Relaxed crystal structures

PtB (R-3m), relaxed in r2SCAN+D4:
{"group": "R-3m", "cell": {"a": 3.067, "c": 16.978}, "sites": [["Pt", "6c", 0, 0, 0.2361], ["B", "6c", 0, 0, 0.3619]]}

ZnAl (R-3m), relaxed in r2SCAN+D4:
{"group": "R-3m", "cell": {"a": 2.793, "c": 26.721}, "sites": [["Zn", "6c", 0, 0, 0.1263], ["Al", "6c", 0, 0, 0.3762]]}

ZrB (R-3m), relaxed in r2SCAN+D4:
{"group": "R-3m", "cell": {"a": 3.187, "c": 18.866}, "sites": [["Zr", "6c", 0, 0, 0.091], ["B", "6c", 0, 0, 0.3336]]}

IrPt (R-3m), relaxed in r2SCAN+D4:
{"group": "R-3m", "cell": {"a": 2.745, "c": 26.923}, "sites": [["Ir", "6c", 0, 0, 0.1273], ["Pt", "6c", 0, 0, 0.3767]]}
